Relaxed structures from a DFT study of In on B's site in free-standing monolayer h-BN

They can include metastable forms and reference structures, such as a clean host or a free molecule. Learned potentials proposed many of the starting structures, and made any amorphous part.

A slab (B80InN81, charge -2), relaxed in r2SCAN+rVV10:
162
Lattice="22.4948 0 0 -11.2474 19.4811 0 0 0 16" pbc="T T F"
B 0 12.987 6.549
N 0 14.431 6.549
N -2.499 10.1 6.617
N 0 10.1 6.594
N 2.5 10.1 6.614
B -3.749 10.823 6.631
B -1.25 10.82 6.585
B 1.25 10.82 6.584
B 3.75 10.823 6.628
N -3.75 12.266 6.608
N -1.25 12.266 6.555
N 1.25 12.266 6.554
N 3.75 12.266 6.605
B -2.502 12.989 6.577
B 2.502 12.989 6.576
N -2.501 14.431 6.58
N 2.501 14.431 6.579
B -3.755 15.155 6.639
B -1.252 15.153 6.573
B 1.252 15.153 6.572
B 3.755 15.155 6.639
N -1.25 16.596 6.601
N 1.251 16.596 6.601
B 0 17.317 6.62
B 9.994 -0.001 6.708
B 12.501 -0.001 6.708
N -3.748 7.936 6.726
N -1.249 7.935 6.698
N 1.249 7.935 6.696
N 3.748 7.936 6.722
B -4.996 8.656 6.721
B -2.497 8.653 6.678
B 0 8.652 6.66
B 2.497 8.653 6.675
B 4.996 8.656 6.717
N -4.999 10.101 6.677
N 4.999 10.101 6.673
B -6.249 10.826 6.712
B 6.249 10.826 6.709
N -6.249 12.267 6.709
N 6.249 12.267 6.706
B -5.002 12.992 6.661
B 5.003 12.992 6.659
N -5 14.432 6.675
N 5.001 14.432 6.674
N -3.751 16.596 6.674
N 3.751 16.596 6.675
B -2.505 17.318 6.658
B 2.505 17.318 6.658
N -2.501 18.76 6.708
N 0 18.76 6.666
N 2.501 18.76 6.709
N 7.494 1.442 6.847
N 9.996 1.442 6.754
N 12.499 1.442 6.755
N 15.002 1.442 6.849
B 8.739 2.16 6.809
B 11.248 2.161 6.767
B 13.756 2.16 6.811
N 8.746 3.606 6.829
N 11.248 3.606 6.795
N 13.749 3.606 6.831
B 9.994 4.326 6.811
B 12.501 4.326 6.812
N 7.496 5.771 6.831
N 9.997 5.772 6.812
N 12.498 5.772 6.813
N 14.999 5.771 6.834
B -3.742 6.487 6.817
B -1.247 6.484 6.808
B 1.247 6.484 6.807
B 3.742 6.487 6.813
B 6.24 6.488 6.815
B 8.744 6.492 6.811
B 11.248 6.494 6.81
B 13.751 6.492 6.814
B 16.255 6.488 6.819
N 6.247 7.936 6.76
N 8.747 7.937 6.793
N 11.248 7.938 6.809
N 13.748 7.937 6.796
N 16.248 7.936 6.764
B 7.496 8.66 6.767
B 9.997 8.663 6.807
B 12.498 8.663 6.808
B 14.999 8.66 6.771
N 7.498 10.103 6.752
N 9.998 10.104 6.821
N 12.497 10.104 6.822
N 14.997 10.103 6.756
B 8.749 10.833 6.803
B 13.746 10.833 6.805
N 8.749 12.271 6.838
N 13.746 12.271 6.84
B -7.501 12.997 6.794
B 7.501 12.997 6.793
N -7.497 14.43 6.838
N 7.497 14.43 6.838
B -6.256 15.16 6.782
B 6.256 15.16 6.781
N -6.248 16.595 6.842
N 6.249 16.595 6.842
B -5.009 17.319 6.784
B 5.009 17.319 6.785
N -4.998 18.759 6.843
N 4.998 18.759 6.845
B -3.758 19.479 6.798
B 3.759 19.479 6.8
N 6.246 3.606 6.935
N 16.249 3.606 6.938
B 7.488 4.323 6.865
B 15.007 4.323 6.868
N -2.499 5.774 6.865
N 0 5.773 6.868
N 2.5 5.774 6.862
N 4.995 5.769 6.856
N 17.5 5.769 6.86
B 11.248 10.834 6.854
N 11.248 12.269 6.92
B 10 13.007 6.94
B 12.495 13.007 6.941
B 6.23 2.156 6.953
B 16.265 2.156 6.956
B -2.489 4.323 7.034
B 2.49 4.323 7.031
B 4.983 4.317 6.959
B 17.512 4.317 6.962
B -8.748 15.164 7.009
B 8.749 15.164 7.008
B -7.506 17.321 7.044
B 7.506 17.321 7.045
B -6.259 19.475 7.017
B 6.259 19.475 7.019
N 4.996 1.442 7.075
N 17.499 1.442 7.078
N 3.747 3.605 7.083
N 18.748 3.605 7.085
B 0 4.32 7.066
N 9.999 14.434 7.062
N 12.497 14.434 7.062
N -8.736 16.579 7.136
N 8.736 16.579 7.136
N -7.479 18.757 7.141
N 7.479 18.757 7.143
B 3.72 2.147 7.234
B 18.775 2.147 7.237
N -1.257 3.626 7.159
N 1.258 3.626 7.158
B 11.248 15.186 7.218
N 2.509 1.447 7.522
N 19.986 1.447 7.523
N 11.248 16.583 7.508
B -1.221 2.195 7.572
B 1.221 2.195 7.571
B -9.955 17.324 7.556
B 9.956 17.324 7.557
B -8.734 19.439 7.562
B 8.735 19.439 7.564
N -9.818 18.654 7.948
N 9.819 18.654 7.949
N 0 1.647 7.958
In 11.248 19.473 9.451

A slab (B80InN81, charge -2, net moment 2 μB), relaxed in r2SCAN+rVV10:
162
Lattice="22.4948 0 0 -11.2474 19.4811 0 0 0 16" pbc="T T F"
N -2.5 10.1 6.746
N 0 10.099 6.726
N 2.5 10.1 6.745
B -1.25 10.821 6.72
B 1.25 10.821 6.72
N -3.75 12.266 6.744
N -1.25 12.265 6.699
N 1.25 12.265 6.698
N 3.751 12.266 6.743
B -2.501 12.988 6.718
B 0 12.987 6.694
B 2.501 12.988 6.717
N -2.501 14.431 6.723
N 0 14.431 6.697
N 2.501 14.431 6.722
B -1.251 15.153 6.717
B 1.251 15.153 6.717
N -1.25 16.596 6.742
N 1.251 16.596 6.742
B 9.996 0 6.832
B 12.499 0 6.832
N -3.749 7.936 6.837
N -1.249 7.934 6.81
N 1.25 7.934 6.81
N 3.749 7.936 6.836
B -4.997 8.657 6.835
B -2.498 8.654 6.794
B 0 8.653 6.779
B 2.499 8.654 6.794
B 4.998 8.657 6.834
N -4.999 10.101 6.799
N 5 10.101 6.798
B -6.249 10.824 6.833
B -3.75 10.822 6.76
B 3.75 10.822 6.759
B 6.249 10.824 6.832
N -6.249 12.266 6.832
N 6.25 12.266 6.831
B -5.001 12.99 6.79
B 5.002 12.99 6.789
N -5.001 14.432 6.805
N 5.001 14.432 6.803
B -3.753 15.154 6.774
B 3.753 15.154 6.773
N -3.751 16.596 6.805
N 3.751 16.596 6.804
B -2.503 17.318 6.79
B 0 17.317 6.757
B 2.503 17.318 6.789
N -2.5 18.76 6.833
N 0 18.76 6.797
N 2.5 18.76 6.832
B 7.494 -0.001 6.913
B 15.001 -0.001 6.912
N 9.996 1.443 6.872
N 12.499 1.443 6.872
B 8.742 2.162 6.921
B 11.248 2.163 6.882
B 13.753 2.162 6.92
N 8.746 3.607 6.938
N 11.248 3.607 6.906
N 13.749 3.607 6.937
B 9.996 4.327 6.92
B 12.499 4.327 6.92
N 7.497 5.771 6.938
N 9.997 5.772 6.922
N 12.498 5.772 6.922
N 14.998 5.771 6.938
B -3.746 6.49 6.917
B -1.248 6.488 6.908
B 1.249 6.488 6.909
B 3.747 6.49 6.917
B 6.244 6.489 6.922
B 8.746 6.493 6.92
B 11.248 6.494 6.92
B 13.75 6.493 6.921
B 16.251 6.49 6.923
N 6.248 7.935 6.873
N 8.748 7.937 6.906
N 11.248 7.937 6.921
N 13.748 7.937 6.906
N 16.247 7.935 6.874
B 7.497 8.659 6.882
B 9.997 8.661 6.919
B 12.498 8.661 6.919
B 14.998 8.659 6.883
N 7.499 10.103 6.871
N 9.998 10.103 6.935
N 12.497 10.103 6.935
N 14.996 10.103 6.872
B 8.749 10.829 6.918
B 13.746 10.829 6.919
B -7.5 12.991 6.911
B 7.5 12.991 6.91
B -6.253 15.156 6.902
B 6.253 15.156 6.901
B -5.005 17.319 6.902
B 5.005 17.319 6.901
N 7.494 1.443 6.957
N 15.001 1.443 6.957
N 6.247 3.606 7.037
N 16.249 3.606 7.037
B 7.493 4.326 6.969
B 15.003 4.326 6.969
N -2.501 5.774 6.961
N 0 5.772 6.967
N 2.501 5.774 6.961
N 4.997 5.768 6.96
N 17.499 5.768 6.96
B 11.248 10.829 6.966
N 8.75 12.27 6.954
N 11.248 12.268 7.032
N 13.745 12.27 6.954
N -7.498 14.428 6.953
N 7.498 14.428 6.953
N -6.249 16.595 6.96
N 6.249 16.595 6.959
N -4.997 18.76 6.956
N 4.997 18.76 6.955
B 6.237 2.16 7.056
B 16.259 2.16 7.056
B -2.497 4.331 7.126
B 2.498 4.331 7.126
B 4.989 4.321 7.058
B 17.506 4.321 7.058
B 10 13 7.052
B 12.495 13 7.052
B -8.746 15.152 7.118
B 8.746 15.153 7.118
B -6.248 19.479 7.122
B 6.248 19.479 7.121
N 4.996 1.443 7.18
N 17.499 1.443 7.179
N 3.748 3.605 7.182
N 18.747 3.605 7.181
B 0 4.329 7.164
N 9.999 14.433 7.174
N 12.496 14.433 7.174
N -8.734 16.574 7.249
N 8.734 16.575 7.249
B -7.498 17.316 7.157
B 7.498 17.316 7.156
B 3.731 2.154 7.336
B 18.764 2.154 7.335
N -1.26 3.63 7.258
N 1.261 3.63 7.257
B 11.247 15.172 7.33
N -7.474 18.757 7.252
N 7.474 18.758 7.251
N 2.51 1.448 7.64
N 19.985 1.448 7.64
N 11.247 16.582 7.635
B -1.242 2.223 7.684
B 1.242 2.223 7.684
B -9.943 17.292 7.678
B 9.943 17.293 7.678
B -8.701 19.444 7.681
B 8.7 19.444 7.68
N 0 1.699 8.093
N -9.776 18.63 8.09
N 9.776 18.63 8.089
In -11.248 19.478 9.306

A slab (B80InN81, charge -2), relaxed in HSE06:
162
Lattice="22.4557 0 0 -11.2278 19.4472 0 0 0 16" pbc="T T F"
N 0 10.081 6.537
B -1.248 10.801 6.531
B 1.248 10.801 6.535
N -1.248 12.244 6.512
N 1.248 12.244 6.516
B -2.498 12.966 6.546
B 0 12.964 6.514
N 0 14.406 6.525
N -1.247 7.92 6.639
N 1.247 7.92 6.643
B -2.493 8.637 6.615
B 0 8.636 6.603
B 2.493 8.637 6.622
N -4.991 10.083 6.619
N -2.495 10.082 6.556
N 2.495 10.082 6.565
N 4.99 10.084 6.632
B -3.743 10.803 6.58
B 3.743 10.803 6.591
N -3.744 12.245 6.573
N 3.744 12.245 6.585
B -4.994 12.969 6.646
B 2.498 12.966 6.554
N -2.497 14.406 6.563
N 2.497 14.406 6.571
B -3.748 15.128 6.639
B -1.25 15.127 6.555
B 1.25 15.126 6.559
B 3.748 15.128 6.648
N -1.249 16.566 6.588
N 1.249 16.566 6.591
B 0 17.286 6.603
N 0 18.726 6.64
N 9.978 1.439 6.705
N 12.478 1.439 6.706
B 11.228 2.157 6.706
N 11.228 3.6 6.715
B 9.977 4.318 6.73
B 12.479 4.318 6.728
N 9.979 5.761 6.722
N 12.477 5.761 6.72
B 8.728 6.481 6.731
B 11.228 6.482 6.72
B 13.728 6.481 6.726
B 16.227 6.476 6.745
N -3.742 7.921 6.659
N 3.742 7.921 6.668
N 6.236 7.921 6.698
N 8.732 7.923 6.721
N 11.228 7.924 6.729
N 13.724 7.923 6.715
N 16.22 7.921 6.689
B -4.987 8.64 6.653
B 4.987 8.641 6.664
B 7.483 8.645 6.709
B 9.979 8.648 6.741
B 12.476 8.648 6.737
B 14.973 8.645 6.7
N 7.486 10.086 6.715
N 14.97 10.086 6.704
B -6.238 10.808 6.669
B 6.238 10.808 6.682
N -6.238 12.246 6.691
N 6.238 12.246 6.704
B 4.994 12.969 6.658
N -4.992 14.406 6.68
N 4.991 14.406 6.692
N -3.744 16.566 6.681
N 3.744 16.566 6.689
B -2.501 17.287 6.651
B 2.501 17.286 6.656
N -2.496 18.726 6.693
N 2.497 18.726 6.696
B -1.251 19.445 6.677
B 1.251 19.445 6.679
N 7.48 1.439 6.82
N 14.976 1.439 6.821
B 8.723 2.156 6.761
B 13.733 2.156 6.761
N 8.73 3.599 6.761
N 13.726 3.599 6.759
B 7.475 4.315 6.802
B 14.981 4.315 6.799
N -2.495 5.763 6.822
N 0 5.763 6.836
N 2.495 5.763 6.825
N 4.986 5.758 6.805
N 7.482 5.76 6.758
N 14.973 5.76 6.753
N 17.47 5.757 6.799
B -3.736 6.475 6.759
B -1.244 6.472 6.763
B 1.244 6.472 6.765
B 3.736 6.475 6.765
B 6.229 6.476 6.752
N 9.98 10.087 6.78
N 12.475 10.087 6.776
B 8.734 10.815 6.779
B 11.228 10.816 6.826
B 13.722 10.815 6.771
N 8.734 12.249 6.844
N 13.721 12.25 6.836
B -7.487 12.974 6.797
B 7.487 12.974 6.808
B -6.244 15.132 6.807
B 6.243 15.132 6.818
B -4.999 17.288 6.804
B 4.999 17.288 6.812
B -3.752 19.444 6.789
B 3.752 19.444 6.793
B 6.219 2.153 6.93
B 16.237 2.153 6.931
N 6.234 3.599 6.892
N 16.221 3.599 6.89
B 4.974 4.309 6.921
B 17.482 4.309 6.919
N 11.228 12.248 6.923
N -7.483 14.404 6.866
N 7.483 14.404 6.876
N -6.236 16.565 6.878
N 6.235 16.565 6.887
N -4.988 18.726 6.857
N 4.988 18.726 6.862
B -2.485 4.317 7.012
B 2.486 4.317 7.013
B 9.983 12.985 6.959
B 12.473 12.985 6.955
B -6.246 19.441 7.035
B 6.246 19.441 7.04
N 4.988 1.44 7.075
N 17.468 1.44 7.078
N 3.74 3.6 7.064
N 18.715 3.6 7.064
B 0 4.315 7.055
N 9.981 14.407 7.104
N 12.475 14.408 7.1
B -8.732 15.136 7.05
B 8.732 15.135 7.057
B -7.49 17.289 7.088
B 7.49 17.289 7.095
B 3.713 2.145 7.233
B 18.742 2.145 7.235
N -1.256 3.623 7.155
N 1.256 3.623 7.155
N -8.718 16.548 7.188
N 8.718 16.548 7.194
N -7.462 18.724 7.178
N 7.462 18.724 7.184
B 11.228 15.159 7.263
N 2.506 1.449 7.534
N 19.95 1.449 7.536
B -1.22 2.199 7.583
B 1.22 2.199 7.582
N 11.228 16.555 7.557
B -9.935 17.294 7.603
B 9.936 17.294 7.606
B -8.716 19.407 7.593
B 8.716 19.408 7.597
N 0 1.658 7.979
N -9.796 18.624 7.989
N 9.797 18.625 7.992
In 0.002 0.011 9.488

A slab (B80InN81), relaxed in HSE06:
162
Lattice="22.4557 0 0 -11.2278 19.4472 0 0 0 16" pbc="T T F"
B 1.248 10.802 6.849
N -1.248 12.244 6.84
N 1.249 12.244 6.834
B 0 12.964 6.834
N 0 14.406 6.842
N -1.248 7.919 6.939
N 1.248 7.919 6.935
B -2.496 8.64 6.924
B 0 8.64 6.906
B 2.496 8.64 6.914
N -4.991 10.083 6.937
N -2.496 10.082 6.881
N 0 10.081 6.857
N 2.496 10.081 6.87
N 4.992 10.082 6.919
B -3.744 10.803 6.898
B -1.248 10.802 6.855
B 3.744 10.803 6.883
N -3.744 12.244 6.889
N 3.745 12.244 6.873
B -4.992 12.965 6.939
B -2.496 12.965 6.863
B 2.497 12.965 6.852
B 4.993 12.965 6.921
N -2.497 14.406 6.874
N 2.498 14.406 6.862
N 4.994 14.406 6.943
B -3.745 15.127 6.928
B -1.248 15.126 6.865
B 1.249 15.126 6.859
B 3.746 15.127 6.913
N -1.248 16.567 6.891
N 1.249 16.567 6.886
N 3.745 16.568 6.948
B -2.496 17.288 6.939
B 0 17.288 6.902
B 2.497 17.288 6.931
N 0 18.728 6.94
B 9.98 0.001 6.973
B 12.476 0.001 6.971
N 9.979 1.441 7.009
N 12.477 1.441 7.008
B 11.228 2.161 7.015
N 11.228 3.601 7.035
B 9.98 4.321 7.045
B 12.476 4.321 7.048
N 9.98 5.762 7.044
N 12.476 5.762 7.047
B -3.745 6.482 7.046
B -1.249 6.481 7.041
B 1.249 6.48 7.037
B 3.745 6.482 7.036
B 6.236 6.479 7.039
B 8.732 6.481 7.039
B 11.228 6.482 7.043
B 13.724 6.482 7.048
N -3.744 7.921 6.966
N 3.744 7.921 6.954
N 6.238 7.92 6.99
N 8.733 7.923 7.025
N 11.228 7.923 7.045
N 13.723 7.923 7.036
N 16.218 7.921 7.005
B -4.991 8.642 6.966
B 4.991 8.642 6.951
B 7.486 8.643 7
B 9.98 8.644 7.042
B 12.475 8.644 7.048
B 14.97 8.643 7.015
N 7.487 10.084 6.994
N 14.969 10.084 7.01
B -6.239 10.803 6.973
B 6.239 10.803 6.955
B 8.735 10.807 7.046
N -6.239 12.243 6.98
N 6.24 12.244 6.961
B 7.486 12.963 7.046
N -4.993 14.406 6.962
B 6.24 15.125 7.048
N -3.745 16.567 6.961
N -2.495 18.728 6.979
N 2.495 18.728 6.973
B 7.487 0.001 7.058
B 14.969 0.001 7.052
N 7.48 1.441 7.097
N 14.976 1.441 7.095
B 8.729 2.16 7.054
B 13.727 2.161 7.055
N 8.731 3.601 7.065
N 13.725 3.601 7.068
B 7.483 4.32 7.093
B 14.973 4.32 7.099
N -2.499 5.765 7.093
N 0 5.763 7.108
N 2.499 5.764 7.088
N 4.989 5.756 7.081
N 7.484 5.76 7.057
N 14.971 5.761 7.067
N 17.467 5.757 7.091
B 16.22 6.479 7.052
N 9.981 10.085 7.063
N 12.475 10.085 7.07
B 11.228 10.806 7.1
B 13.721 10.807 7.058
N 8.737 12.248 7.091
N 13.72 12.248 7.104
B -7.486 12.962 7.062
N -7.484 14.4 7.116
N 7.485 14.4 7.1
B -6.239 15.125 7.065
N -6.236 16.565 7.134
N 6.237 16.565 7.12
B -4.99 17.287 7.063
B 4.991 17.288 7.05
N -4.985 18.728 7.111
N 4.986 18.729 7.101
B 6.231 2.16 7.197
B 16.225 2.16 7.197
N 6.236 3.6 7.167
N 16.22 3.6 7.172
B 4.986 4.316 7.188
B 17.469 4.316 7.194
N 11.228 12.246 7.177
B 9.983 12.971 7.199
B 12.472 12.971 7.206
B 5.007 0.001 7.288
B 17.449 0.001 7.281
N 4.986 1.442 7.339
N 17.47 1.442 7.336
N 3.742 3.597 7.33
N 18.714 3.597 7.332
B -2.504 4.335 7.274
B 0 4.338 7.332
B 2.504 4.335 7.271
N 9.984 14.408 7.342
N 12.472 14.408 7.348
B -8.725 15.111 7.294
B 8.725 15.111 7.284
B 7.471 17.278 7.343
N -1.264 3.637 7.437
N 1.264 3.637 7.437
N 8.71 16.534 7.449
B -7.471 17.278 7.353
N 7.446 18.723 7.445
B 3.734 2.156 7.502
B 18.722 2.156 7.501
B 11.228 15.135 7.513
N -8.71 16.534 7.457
N -7.446 18.723 7.453
N 2.504 1.447 7.853
N 19.951 1.446 7.85
B -1.269 2.27 7.905
B 1.268 2.27 7.907
N 11.227 16.556 7.861
B -9.897 17.215 7.92
B 9.897 17.214 7.916
B -8.629 19.412 7.916
B 8.628 19.412 7.911
N 0 1.813 8.384
N -9.659 18.543 8.398
N 9.658 18.543 8.391
In -0.002 0.004 9.166

A slab (B80InN81, charge -1, net moment 1 μB), relaxed in HSE06:
162
Lattice="22.4557 0 0 -11.2278 19.4472 0 0 0 16" pbc="T T F"
N -2.495 10.082 6.74
N 0 10.082 6.722
N 2.496 10.082 6.739
B -1.248 10.802 6.716
B 1.248 10.802 6.716
N -3.744 12.245 6.741
N -1.248 12.244 6.698
N 1.248 12.244 6.697
N 3.744 12.245 6.74
B -2.497 12.966 6.717
B 0 12.965 6.694
B 2.497 12.966 6.717
N -2.497 14.406 6.723
N 0 14.406 6.698
N 2.497 14.406 6.723
B -1.249 15.127 6.717
B 1.249 15.127 6.717
N -1.248 16.567 6.741
N 1.249 16.567 6.741
B 9.978 0 6.825
B 12.477 0 6.825
N -3.743 7.922 6.826
N -1.247 7.92 6.802
N 1.248 7.92 6.801
N 3.743 7.922 6.825
B -4.989 8.642 6.824
B -2.494 8.639 6.786
B 0 8.638 6.771
B 2.494 8.639 6.785
B 4.989 8.641 6.823
N -4.991 10.083 6.791
N 4.991 10.083 6.79
B -6.238 10.806 6.824
B -3.743 10.804 6.754
B 3.743 10.804 6.754
B 6.239 10.806 6.824
N -6.239 12.245 6.827
N 6.239 12.245 6.827
B -4.993 12.968 6.787
B 4.993 12.968 6.787
N -4.992 14.407 6.804
N 4.993 14.407 6.804
B -3.747 15.128 6.773
B 3.747 15.128 6.773
N -3.745 16.567 6.804
N 3.745 16.567 6.804
B -2.499 17.288 6.787
B 0 17.287 6.755
B 2.499 17.288 6.788
N -2.496 18.728 6.828
N 0 18.728 6.792
N 2.496 18.728 6.828
B 7.48 -0.001 6.906
B 14.975 -0.001 6.907
N 7.48 1.44 6.947
N 9.979 1.44 6.861
N 12.477 1.441 6.861
N 14.976 1.44 6.948
B 8.726 2.158 6.908
B 11.228 2.159 6.869
B 13.729 2.159 6.909
N 8.731 3.6 6.922
N 11.228 3.601 6.89
N 13.725 3.6 6.923
B 9.978 4.32 6.903
B 12.478 4.32 6.904
N 2.497 5.763 6.95
N 4.987 5.758 6.945
N 7.484 5.761 6.921
N 9.98 5.762 6.903
N 12.476 5.762 6.904
N 14.972 5.761 6.922
N 17.468 5.758 6.947
B -3.74 6.478 6.905
B -1.246 6.476 6.9
B 1.246 6.476 6.899
B 3.74 6.478 6.904
B 6.232 6.478 6.907
B 8.73 6.481 6.903
B 11.228 6.482 6.902
B 13.726 6.481 6.904
B 16.223 6.478 6.908
N 6.237 7.921 6.86
N 8.732 7.923 6.89
N 11.228 7.924 6.904
N 13.723 7.923 6.89
N 16.219 7.921 6.861
B 7.484 8.644 6.868
B 9.98 8.646 6.903
B 12.476 8.646 6.904
B 14.972 8.644 6.869
N 7.486 10.085 6.86
N 9.981 10.086 6.922
N 12.475 10.086 6.922
N 14.97 10.085 6.861
B 8.734 10.811 6.908
B 13.722 10.811 6.908
N 8.735 12.249 6.947
N 13.721 12.249 6.947
B -7.487 12.969 6.907
B 7.487 12.969 6.906
B -6.243 15.13 6.902
B 6.243 15.13 6.902
B -4.996 17.288 6.902
B 4.996 17.288 6.902
B 6.225 2.156 7.045
B 16.231 2.156 7.047
N 6.235 3.6 7.022
N 16.221 3.6 7.024
B 4.98 4.312 7.044
B 7.479 4.318 6.953
B 14.977 4.318 6.954
B 17.476 4.313 7.046
N -2.497 5.763 6.951
N 0 5.762 6.959
B 11.228 10.811 6.954
N 11.228 12.247 7.024
B 9.983 12.978 7.046
B 12.473 12.978 7.046
N -7.485 14.403 6.953
N 7.485 14.403 6.952
N -6.238 16.566 6.961
N 6.238 16.566 6.962
N -4.988 18.728 6.952
N 4.988 18.728 6.953
B -2.493 4.323 7.118
B 2.493 4.323 7.117
B -8.731 15.127 7.12
B 8.731 15.127 7.12
B -6.238 19.445 7.119
B 6.238 19.445 7.12
N 4.986 1.441 7.172
N 17.469 1.441 7.174
N 3.741 3.598 7.171
N 18.715 3.598 7.173
B 0 4.322 7.16
N 9.982 14.409 7.173
N 12.473 14.409 7.173
B -7.485 17.286 7.161
B 7.485 17.286 7.162
B 3.723 2.149 7.328
B 18.733 2.15 7.33
N -1.258 3.624 7.254
N 1.258 3.624 7.254
B 11.228 15.148 7.33
N -8.718 16.546 7.255
N 8.719 16.546 7.256
N -7.46 18.725 7.255
N 7.46 18.725 7.256
N 2.505 1.446 7.637
N 19.951 1.446 7.638
N 11.228 16.555 7.638
B -1.24 2.222 7.684
B 1.24 2.222 7.683
B -9.924 17.263 7.684
B 9.924 17.263 7.684
B -8.684 19.41 7.683
B 8.684 19.41 7.684
N 0 1.702 8.101
N -9.754 18.597 8.1
N 9.754 18.597 8.101
In 0 0.001 9.306

A slab (B80InN81, charge -2), relaxed in HSE06:
162
Lattice="22.4557 0 0 -11.2278 19.4472 0 0 0 16" pbc="T T F"
B 0 8.637 6.648
N -2.495 10.083 6.609
N 0 10.082 6.587
N 2.495 10.083 6.609
B -3.743 10.804 6.624
B -1.248 10.801 6.58
B 1.248 10.801 6.581
B 3.743 10.804 6.626
N -3.743 12.245 6.603
N -1.248 12.244 6.553
N 1.248 12.244 6.555
N 3.744 12.245 6.606
B -2.497 12.966 6.575
B 0 12.965 6.55
B 2.497 12.966 6.578
N -2.496 14.406 6.579
N 0 14.406 6.553
N 2.496 14.406 6.584
B -3.748 15.129 6.635
B -1.25 15.127 6.575
B 1.25 15.127 6.578
B 3.748 15.129 6.642
N -1.248 16.567 6.605
N 1.248 16.567 6.608
B 0 17.287 6.626
B 9.977 -0.002 6.712
B 12.479 -0.002 6.715
N -3.742 7.922 6.715
N -1.247 7.921 6.683
N 1.247 7.921 6.682
N 3.742 7.922 6.711
B -4.987 8.641 6.713
B -2.493 8.638 6.667
B 2.493 8.638 6.665
B 4.987 8.641 6.711
N -4.99 10.083 6.669
N 4.99 10.084 6.67
B -6.238 10.807 6.706
B 6.238 10.807 6.707
N -6.238 12.245 6.701
N 6.238 12.245 6.705
B -4.994 12.969 6.654
B 4.994 12.969 6.659
N -4.992 14.406 6.667
N 4.992 14.406 6.675
N -3.744 16.567 6.67
N 3.744 16.567 6.678
B -2.501 17.287 6.658
B 2.501 17.287 6.664
N -2.496 18.727 6.707
N 0 18.727 6.673
N 2.496 18.727 6.714
N 7.48 1.439 6.842
N 9.979 1.439 6.759
N 12.477 1.439 6.763
B 8.724 2.156 6.81
B 11.228 2.157 6.775
B 13.732 2.156 6.816
N 8.73 3.6 6.83
N 11.228 3.6 6.804
N 13.725 3.6 6.837
B 9.977 4.318 6.817
B 12.479 4.318 6.82
N -2.495 5.763 6.848
N 0 5.763 6.848
N 2.495 5.763 6.843
N 4.986 5.758 6.844
N 7.483 5.761 6.828
N 9.979 5.761 6.818
N 12.476 5.761 6.821
N 14.973 5.761 6.835
B -3.736 6.476 6.803
B -1.244 6.473 6.791
B 1.244 6.473 6.789
B 3.736 6.476 6.798
B 6.229 6.477 6.808
B 8.728 6.481 6.813
B 11.228 6.482 6.817
B 13.727 6.481 6.818
B 16.226 6.477 6.814
N 6.236 7.922 6.755
N 8.732 7.923 6.795
N 11.228 7.924 6.815
N 13.724 7.923 6.798
N 16.22 7.922 6.759
B 7.483 8.645 6.766
B 9.979 8.648 6.809
B 12.477 8.648 6.811
B 14.973 8.645 6.769
N 7.485 10.086 6.751
N 9.98 10.086 6.821
N 12.476 10.086 6.821
N 14.97 10.086 6.751
B 8.734 10.814 6.801
B 13.722 10.814 6.801
N 8.734 12.249 6.835
N 13.722 12.249 6.832
B -7.488 12.974 6.785
B 7.488 12.974 6.79
N -7.484 14.405 6.827
N 7.484 14.404 6.834
B -6.245 15.133 6.772
B 6.245 15.133 6.78
N -6.237 16.566 6.831
N 6.237 16.566 6.84
B -5 17.289 6.775
B 5 17.289 6.785
N -4.989 18.726 6.833
N 4.989 18.726 6.843
B -3.752 19.445 6.793
B 3.752 19.445 6.802
N 14.975 1.439 6.851
B 6.219 2.152 6.943
N 6.234 3.599 6.924
N 16.221 3.599 6.933
B 4.974 4.309 6.944
B 7.475 4.316 6.861
B 14.981 4.316 6.868
N 17.469 5.758 6.851
B 11.228 10.815 6.852
N 11.228 12.248 6.914
B 9.983 12.985 6.935
B 12.473 12.985 6.933
B 16.237 2.152 6.952
B -2.485 4.315 7.017
B 0 4.313 7.047
B 2.485 4.315 7.012
B 17.482 4.309 6.952
B -8.733 15.137 6.998
B 8.733 15.137 7.003
B -7.493 17.291 7.032
B 7.493 17.29 7.041
B -6.248 19.441 7.003
B 6.248 19.441 7.013
N 4.986 1.439 7.06
N 17.469 1.439 7.069
N -1.255 3.619 7.141
N 1.255 3.619 7.138
N 3.74 3.598 7.063
N 18.716 3.599 7.071
N 9.981 14.409 7.054
N 12.475 14.409 7.051
N -8.721 16.55 7.125
N 8.721 16.55 7.131
N -7.466 18.724 7.127
N 7.466 18.724 7.137
B 3.712 2.143 7.216
B 18.744 2.143 7.224
B 11.228 15.161 7.208
N 2.504 1.444 7.502
N 19.953 1.445 7.508
N 11.228 16.556 7.496
B -9.936 17.294 7.546
B 9.938 17.294 7.549
B -8.718 19.405 7.548
B -1.218 2.193 7.557
B 1.219 2.193 7.554
B 8.719 19.405 7.555
N 0.001 1.649 7.949
N -9.797 18.62 7.942
N 9.799 18.62 7.946
In -11.225 19.442 9.45
